Relaxed structures: R-3c Ni3C(10-14) on Cmcm Pd3S(001)

2 cells of Ni3C(10-14) on 3 of Pd3S(001), with [1-210] along [1-10]; the film is strained by +0.5% and −4.2% in the plane and +1.9% along its normal. The learned potential PET-MAD placed the film on the substrate, for up to three pairs of terminations. DFT then relaxed up to 6 Å on each side of the interface, with the rest of the substrate held and the rest of the film rigid, and the same atoms of each slab alone.

The interface (20 C, 60 Ni, 36 Pd and 12 S atoms), relaxed in r2SCAN+rVV10:
128
Lattice="4.5546 0 0 -0.3463 12.9996 0 0 0 38.4" pbc="T T F"
S 3.633 1.27 7.433
S 0.481 5.603 7.433
S 1.883 9.936 7.433
Pd 1.419 1.893 7.688
Pd 3.725 3.571 7.69
Pd 2.821 6.226 7.688
Pd 0.574 7.904 7.69
Pd 4.224 10.559 7.688
Pd 1.976 12.237 7.69
Pd 1.427 4.307 9.103
Pd 2.83 8.64 9.103
Pd -0.322 12.973 9.103
Pd 2.303 0.668 10.675
Pd 0.065 2.351 10.676
S 2.395 2.979 10.696
Pd 3.705 5.002 10.675
Pd 1.468 6.684 10.676
S 3.797 7.312 10.696
Pd 0.554 9.335 10.675
Pd 2.87 11.017 10.676
S 0.646 11.646 10.696
Pd 0 0 12.247
Pd 1.403 4.333 12.247
Pd 2.805 8.666 12.247
Pd 4.193 10.638 13.72
Pd 1.377 2.036 13.84
S 0.346 5.752 13.773
Pd 2.67 6.348 13.776
S 1.898 10.003 13.829
Pd 1.986 12.356 13.751
S 3.654 1.37 13.869
Pd 3.616 3.727 13.871
Pd 0.462 8.052 13.88
Pd -0.168 12.889 15.311
Pd 1.196 4.5 15.459
Pd 2.732 8.581 15.462
Pd 2.536 0.759 16.523
S 0.863 11.256 16.599
S 2.111 2.945 16.75
Pd 0.462 9.009 16.853
Pd 3.476 4.809 17.067
S 3.543 7.137 17.148
Pd 3.14 11.36 17.335
Pd 0.254 1.812 17.498
Pd 1.248 6.412 17.803
Pd 2.686 8.976 18.424
Pd 0.886 12.414 18.539
Ni 2.737 2.651 18.677
Pd 0.565 3.944 19.085
Ni 3.484 0.396 19.329
Ni 3.489 6.66 19.301
Ni 0.415 10.01 19.34
Ni 2.6 11.051 20.049
Ni 1.22 7.782 20.108
Ni 1.31 1.391 20.154
Ni 2.776 4.576 20.19
C 4.378 0.653 20.902
C 4.295 3.932 20.931
C 4.273 7.17 20.899
C 4.092 10.404 20.883
Ni 3.498 2.286 20.996
Ni 3.325 8.745 20.978
Ni 0.363 12.043 21.012
Ni 0.579 5.559 21.074
Ni 1.286 3.255 21.773
Ni 2.753 6.46 21.797
Ni 1.106 9.735 21.765
Ni 2.518 12.96 21.778
Ni 0.55 0.972 22.642
Ni 0.405 7.497 22.645
Ni 3.389 10.736 22.613
Ni 3.583 4.227 22.669
C 1.857 10.072 23.445
C 2.107 0.318 23.452
Ni 2.895 1.955 23.476
C 2.028 3.57 23.459
Ni 1.167 5.188 23.518
C 1.951 6.825 23.452
Ni 2.734 8.464 23.468
Ni 0.976 11.678 23.494
Ni 0.505 2.877 24.297
Ni 3.494 6.156 24.289
Ni 0.33 9.391 24.294
Ni 3.306 12.649 24.286
Ni 1.367 0.665 25.143
Ni 2.756 3.893 25.149
Ni 1.194 7.165 25.143
Ni 2.583 10.393 25.149
Ni 3.513 1.605 25.992
C 4.308 3.245 25.981
Ni 0.546 4.883 25.976
C 4.22 6.495 25.982
Ni 3.34 8.105 25.992
C 4.135 9.745 25.981
Ni 0.373 11.383 25.976
C 4.047 12.995 25.982
Ni 1.294 2.576 26.806
Ni 2.698 5.806 26.812
Ni 1.121 9.076 26.806
Ni 2.525 12.305 26.812
Ni 0.575 0.329 27.669
Ni 3.551 3.604 27.658
Ni 0.402 6.829 27.669
Ni 3.378 10.104 27.658
Ni 2.917 1.308 28.46
C 2.028 2.913 28.499
Ni 1.153 4.528 28.479
C 1.951 6.166 28.498
Ni 2.744 7.808 28.46
C 1.855 9.413 28.499
Ni 0.98 11.027 28.479
C 1.778 12.666 28.498
Ni 0.523 2.234 29.367
Ni 3.468 5.493 29.36
Ni 0.35 8.734 29.367
Ni 3.295 11.992 29.36
Ni 1.37 0.057 30.166
Ni 2.746 3.265 30.188
Ni 1.197 6.557 30.166
Ni 2.573 9.764 30.188
Ni 3.619 0.924 30.883
Ni 0.447 4.209 30.865
Ni 3.446 7.424 30.883
Ni 0.274 10.709 30.865
C 4.248 2.595 30.996
C 4.284 5.847 30.996
C 4.075 9.095 30.996
C 4.111 12.347 30.996

The strained slab of R-3c Ni3C(10-14) alone (20 C and 60 Ni atoms), relaxed in r2SCAN+rVV10:
80
Lattice="4.5546 0 0 -0.3463 12.9996 0 0 0 25.6" pbc="T T F"
Ni 0.767 3.543 7.019
Ni 0.599 10.044 7.019
Ni 3.343 0.268 7.056
Ni 3.164 6.765 7.057
Ni 1.353 1.39 7.737
Ni 2.8 4.559 7.742
Ni 1.177 7.89 7.736
Ni 2.628 11.062 7.742
C 4.426 0.637 8.423
C 4.317 3.897 8.439
C 4.25 7.137 8.421
C 4.146 10.396 8.438
Ni 0.614 5.548 8.486
Ni 0.442 12.047 8.489
Ni 3.512 2.26 8.558
Ni 3.337 8.76 8.555
Ni 1.322 3.241 9.392
Ni 2.73 6.448 9.41
Ni 1.148 9.74 9.393
Ni 2.559 12.949 9.41
Ni 0.583 0.956 10.2
Ni 3.612 4.232 10.206
Ni 0.409 7.456 10.199
Ni 3.44 10.731 10.206
C 2.127 0.327 11.047
C 2.078 3.579 11.046
C 1.952 6.827 11.046
C 1.905 10.079 11.047
Ni 2.942 1.957 11.056
Ni 1.175 5.179 11.083
Ni 2.768 8.457 11.056
Ni 1.003 11.678 11.082
Ni 0.544 2.879 11.882
Ni 3.507 6.151 11.877
Ni 0.371 9.378 11.882
Ni 3.334 12.65 11.877
Ni 1.4 0.666 12.729
Ni 2.789 3.894 12.735
Ni 1.227 7.165 12.729
Ni 2.616 10.394 12.735
Ni 3.546 1.606 13.578
C 4.341 3.245 13.567
Ni 0.579 4.884 13.562
C 4.253 6.495 13.568
Ni 3.373 8.105 13.578
C 4.168 9.745 13.567
Ni 0.406 11.384 13.562
C 4.08 12.995 13.568
Ni 1.327 2.576 14.392
Ni 2.731 5.806 14.398
Ni 1.154 9.076 14.392
Ni 2.558 12.306 14.398
Ni 3.584 3.604 15.244
Ni 3.411 10.104 15.244
Ni 0.608 0.329 15.254
Ni 0.435 6.829 15.254
Ni 2.95 1.309 16.046
Ni 2.777 7.808 16.046
C 2.061 2.914 16.085
Ni 1.186 4.528 16.065
C 1.984 6.167 16.084
C 1.888 9.414 16.085
Ni 1.012 11.028 16.065
C 1.811 12.667 16.084
Ni 3.501 5.493 16.946
Ni 3.327 11.993 16.946
Ni 0.556 2.234 16.953
Ni 0.383 8.734 16.953
Ni 1.403 0.057 17.752
Ni 2.779 3.265 17.774
Ni 1.23 6.557 17.752
Ni 2.606 9.765 17.774
Ni 3.652 0.925 18.469
Ni 0.48 4.21 18.451
Ni 3.479 7.425 18.469
Ni 0.307 10.71 18.451
C 4.281 2.596 18.582
C 4.317 5.848 18.582
C 4.108 9.096 18.582
C 4.144 12.348 18.582

The interface (20 C, 60 Ni, 36 Pd and 12 S atoms), relaxed in r2SCAN+rVV10:
128
Lattice="4.5546 0 0 -0.3463 12.9996 0 0 0 38.4" pbc="T T F"
S 3.633 1.27 7.454
S 0.481 5.603 7.454
S 1.883 9.936 7.454
Pd 1.419 1.893 7.708
Pd 3.725 3.571 7.711
Pd 2.821 6.226 7.708
Pd 0.574 7.904 7.711
Pd 4.224 10.559 7.708
Pd 1.976 12.237 7.711
Pd 1.427 4.307 9.124
Pd 2.83 8.64 9.124
Pd -0.322 12.973 9.124
Pd 2.303 0.668 10.696
Pd 0.065 2.351 10.697
S 2.395 2.979 10.717
Pd 3.705 5.002 10.696
Pd 1.468 6.684 10.697
S 3.797 7.312 10.717
Pd 0.554 9.335 10.696
Pd 2.87 11.017 10.697
S 0.646 11.646 10.717
Pd 0 0 12.268
Pd 1.403 4.333 12.268
Pd 2.805 8.666 12.268
S 3.496 1.374 13.727
Pd 1.301 2.04 13.791
Pd 2.737 6.368 13.755
Pd 1.882 12.303 13.763
Pd 3.67 3.719 13.854
S 0.421 5.705 13.887
Pd 0.469 8.018 13.908
S 1.849 9.937 13.905
Pd 4.119 10.615 13.88
Pd 4.53 0.054 15.254
Pd 1.57 4.551 15.499
Pd 2.752 8.539 15.541
Pd 0.497 2.264 16.629
S 2.891 3.013 16.553
S 0.562 11.56 16.64
Pd 2.807 11.185 16.735
Pd 0.426 9.292 16.929
S 3.937 7.226 17.245
Pd 2.751 0.874 17.472
Pd 4.114 4.842 17.48
Pd 1.712 6.665 17.484
Pd 0.11 12.84 18.47
Pd 1.944 3.424 18.589
Pd 2.496 9.39 18.674
Ni -0.051 7.984 19.267
Ni 4.137 2.125 19.429
Ni 2.432 11.888 19.414
Ni 2.746 5.539 19.599
C 1.097 9.187 20.144
Ni 0.103 10.742 20.147
Ni 2.003 1.138 20.317
C 1.051 2.734 20.284
C 1.168 6.048 20.307
C 0.943 12.413 20.292
Ni 0.294 4.439 20.36
Ni 2.034 7.639 20.515
Ni 4.277 0.115 21.077
Ni 2.639 3.44 21.142
Ni 4.21 6.652 21.243
Ni 2.47 10.018 21.182
Ni 0.261 8.95 21.895
Ni 0.421 2.393 22
Ni 1.852 5.649 22.049
Ni 1.626 12.159 22.001
Ni 2.656 1.426 22.802
C 3.433 3.068 22.799
C 3.299 9.575 22.794
Ni 4.067 11.216 22.843
C 3.194 12.824 22.785
Ni 4.235 4.695 22.87
C 3.379 6.317 22.875
Ni 2.521 7.939 22.889
Ni 1.895 3.722 23.645
Ni 1.742 10.239 23.646
Ni 0.503 0.5 23.654
Ni 0.349 7.037 23.675
Ni 4.199 2.723 24.502
Ni 2.638 5.973 24.548
Ni 4.034 9.237 24.498
Ni 2.464 12.501 24.501
C 1.263 0.155 25.338
Ni 2.058 1.795 25.349
C 1.178 3.405 25.339
Ni 0.297 5.017 25.334
C 1.09 6.655 25.338
Ni 1.885 8.295 25.349
C 1.005 9.905 25.339
Ni 0.124 11.517 25.334
Ni 4.271 0.809 26.174
Ni 2.703 4.081 26.18
Ni 4.097 7.309 26.174
Ni 2.53 10.581 26.18
Ni 0.431 3.069 27.027
Ni 1.847 6.294 27.019
Ni 0.257 9.569 27.027
Ni 1.674 12.794 27.019
Ni 2.667 2.091 27.832
Ni 2.494 8.59 27.832
C 3.543 0.486 27.864
C 3.442 3.734 27.867
Ni 4.232 5.368 27.861
C 3.37 6.986 27.864
C 3.268 10.234 27.867
Ni 4.059 11.868 27.861
Ni 0.533 1.142 28.673
Ni 1.875 4.367 28.664
Ni 0.36 7.641 28.673
Ni 1.702 10.867 28.664
Ni 2.773 0.171 29.555
Ni 4.217 3.393 29.564
Ni 2.6 6.671 29.555
Ni 4.043 9.893 29.564
Ni 2.018 2.439 30.341
Ni 0.34 5.66 30.329
Ni 1.845 8.938 30.341
Ni 0.167 12.16 30.329
C 1.167 4.043 30.449
C 0.994 10.543 30.449
C 1.26 0.802 30.458
C 1.087 7.302 30.458
Ni 4.235 1.453 30.977
Ni 2.718 4.752 30.971
Ni 4.061 7.953 30.977
Ni 2.545 11.252 30.971

The strained slab of R-3c Ni3C(10-14) alone (20 C and 60 Ni atoms), relaxed in r2SCAN+rVV10:
80
Lattice="4.5546 0 0 -0.3463 12.9996 0 0 0 25.6" pbc="T T F"
Ni 4.193 2.047 7.155
Ni 2.653 5.339 7.156
Ni 4.02 8.546 7.155
Ni 2.479 11.839 7.156
C 1.186 2.749 7.669
C 1.08 5.995 7.66
C 1.012 9.249 7.669
C 0.906 12.495 7.66
Ni 2.004 1.133 7.838
Ni 0.339 4.354 7.833
Ni 1.831 7.633 7.838
Ni 0.166 10.854 7.833
Ni 4.294 0.118 8.582
Ni 2.687 3.395 8.575
Ni 4.12 6.618 8.582
Ni 2.514 9.895 8.575
Ni 0.484 2.438 9.484
Ni 1.801 5.673 9.476
Ni 0.311 8.937 9.484
Ni 1.627 12.173 9.476
Ni 2.676 1.427 10.292
C 3.469 3.058 10.27
Ni 4.236 4.703 10.318
C 3.353 6.303 10.279
Ni 2.503 7.927 10.292
C 3.296 9.558 10.27
Ni 4.063 11.203 10.318
C 3.18 12.803 10.279
Ni 0.503 0.501 11.112
Ni 1.925 3.735 11.106
Ni 0.33 7.001 11.112
Ni 1.752 10.235 11.106
Ni 4.207 2.72 11.972
Ni 2.635 5.99 11.984
Ni 4.034 9.22 11.972
Ni 2.462 12.49 11.984
C 1.261 0.155 12.795
Ni 2.056 1.794 12.806
C 1.176 3.405 12.796
Ni 0.295 5.016 12.79
C 1.088 6.654 12.795
Ni 1.883 8.294 12.806
C 1.003 9.904 12.796
Ni 0.122 11.516 12.79
Ni 4.269 0.809 13.631
Ni 2.701 4.081 13.636
Ni 4.095 7.308 13.631
Ni 2.528 10.581 13.636
Ni 0.429 3.069 14.483
Ni 1.846 6.293 14.476
Ni 0.256 9.568 14.483
Ni 1.672 12.793 14.476
C 3.542 0.485 15.32
Ni 2.666 2.09 15.289
C 3.44 3.733 15.324
Ni 4.231 5.367 15.317
C 3.369 6.985 15.32
Ni 2.492 8.59 15.289
C 3.267 10.233 15.324
Ni 4.058 11.867 15.317
Ni 0.531 1.141 16.13
Ni 1.873 4.366 16.121
Ni 0.358 7.641 16.13
Ni 1.7 10.866 16.121
Ni 2.771 0.17 17.012
Ni 4.215 3.393 17.021
Ni 2.598 6.67 17.012
Ni 4.042 9.892 17.021
Ni 2.016 2.438 17.798
Ni 0.338 5.659 17.786
Ni 1.843 8.938 17.798
Ni 0.165 12.159 17.786
C 1.258 0.801 17.914
C 1.165 4.042 17.906
C 1.085 7.301 17.914
C 0.992 10.542 17.906
Ni 4.233 1.452 18.433
Ni 2.716 4.751 18.427
Ni 4.06 7.952 18.433
Ni 2.543 11.251 18.427

The interface (20 C, 60 Ni, 36 Pd and 12 S atoms), relaxed in r2SCAN+rVV10:
128
Lattice="4.5546 0 0 -0.3463 12.9996 0 0 0 38.4" pbc="T T F"
Pd 1.495 4.212 7.174
Pd 2.898 8.545 7.174
Pd -0.254 12.878 7.174
S 3.591 1.329 8.49
S 0.44 5.662 8.49
S 1.842 9.995 8.49
Pd 1.386 1.92 8.637
Pd 3.707 3.608 8.638
Pd 2.789 6.253 8.637
Pd 0.555 7.942 8.638
Pd 4.192 10.586 8.637
Pd 1.958 12.275 8.638
Pd 1.413 4.323 10.143
Pd 2.816 8.657 10.143
Pd -0.336 12.99 10.143
Pd 2.302 0.662 11.711
Pd 0.067 2.349 11.712
S 2.398 2.972 11.719
Pd 3.704 4.995 11.711
Pd 1.47 6.683 11.712
S 3.801 7.305 11.719
Pd 0.553 9.329 11.711
Pd 2.873 11.016 11.712
S 0.649 11.638 11.719
Pd 0 0 13.273
Pd 1.403 4.333 13.273
Pd 2.805 8.666 13.273
Pd 1.353 1.992 14.745
S 3.597 1.347 14.841
Pd 3.674 3.693 14.811
S 0.446 5.707 14.818
Pd 2.734 6.337 14.794
Pd 0.457 8.049 14.823
S 1.78 10.044 14.841
Pd 4.1 10.705 14.929
Pd 1.895 12.377 14.95
Pd 1.429 4.287 16.351
Pd 2.687 8.659 16.42
Pd 0.05 0.144 16.508
S 3.939 7.205 17.609
S 2.597 2.869 17.7
Pd 2.758 11.088 17.666
Pd 3.786 4.92 17.819
Pd 2.326 0.629 17.947
Pd 1.617 6.555 18.156
S 0.491 11.621 18.199
Pd 0.386 9.17 18.347
Pd 0.288 2.475 18.454
Ni 4.49 0.156 19.542
Ni 2.403 3.565 19.67
Ni 4.016 6.851 19.676
Ni 2.567 9.741 19.67
Ni 0.286 4.611 20.272
Ni 0.339 10.899 20.322
Ni 1.988 1.261 20.419
Ni 1.663 7.725 20.464
C 3.532 0.578 21.087
Ni 4.332 2.239 21.131
C 3.448 3.871 21.169
C 3.339 10.343 21.179
Ni 2.418 11.929 21.207
Ni 2.458 5.446 21.282
C 3.179 7.13 21.267
Ni 4.148 8.703 21.351
Ni 0.172 12.91 22.001
Ni 1.908 3.147 22.063
Ni 0.209 6.373 22.076
Ni 1.781 9.655 22.076
Ni 2.806 0.904 22.851
Ni 4.128 4.106 22.9
Ni 4.011 10.682 22.903
Ni 2.548 7.425 22.971
C 1.258 0.245 23.691
Ni 0.362 1.838 23.74
C 1.134 3.479 23.726
Ni 1.906 5.122 23.749
C 1.009 6.72 23.731
C 0.981 9.996 23.728
Ni 1.779 11.638 23.72
Ni 0.183 8.357 23.781
Ni 2.68 2.811 24.554
Ni 4.059 6.037 24.57
Ni 2.521 9.335 24.563
Ni 3.931 12.565 24.561
Ni 1.952 0.561 25.416
Ni 0.39 3.833 25.41
Ni 1.779 7.061 25.416
Ni 0.217 10.333 25.41
Ni 4.297 1.551 26.243
C 3.415 3.163 26.249
C 3.331 6.413 26.248
Ni 4.124 8.051 26.243
C 3.242 9.663 26.249
C 3.157 12.912 26.248
Ni 2.536 4.773 26.259
Ni 2.362 11.273 26.259
Ni 1.894 2.474 27.08
Ni 0.317 5.744 27.073
Ni 1.721 8.973 27.08
Ni 0.144 12.243 27.073
Ni 2.747 0.272 27.925
Ni 4.153 3.496 27.936
Ni 2.574 6.772 27.925
Ni 3.979 9.996 27.936
Ni 0.348 1.196 28.746
Ni 1.94 4.476 28.727
Ni 0.175 7.695 28.746
Ni 1.767 10.976 28.727
C 1.147 2.834 28.766
C 1.051 6.081 28.766
C 0.974 9.334 28.766
C 0.878 12.581 28.766
Ni 2.663 2.161 29.628
Ni 4.1 5.402 29.634
Ni 2.49 8.66 29.628
Ni 3.927 11.902 29.634
Ni 0.393 3.225 30.433
Ni 0.219 9.724 30.433
Ni 1.768 6.432 30.455
Ni 1.595 12.932 30.455
Ni 4.197 0.877 31.132
Ni 4.024 7.377 31.132
Ni 2.641 4.092 31.15
Ni 2.468 10.592 31.15
C 3.48 2.515 31.263
C 3.271 5.763 31.263
C 3.306 9.015 31.263
C 3.098 12.263 31.263
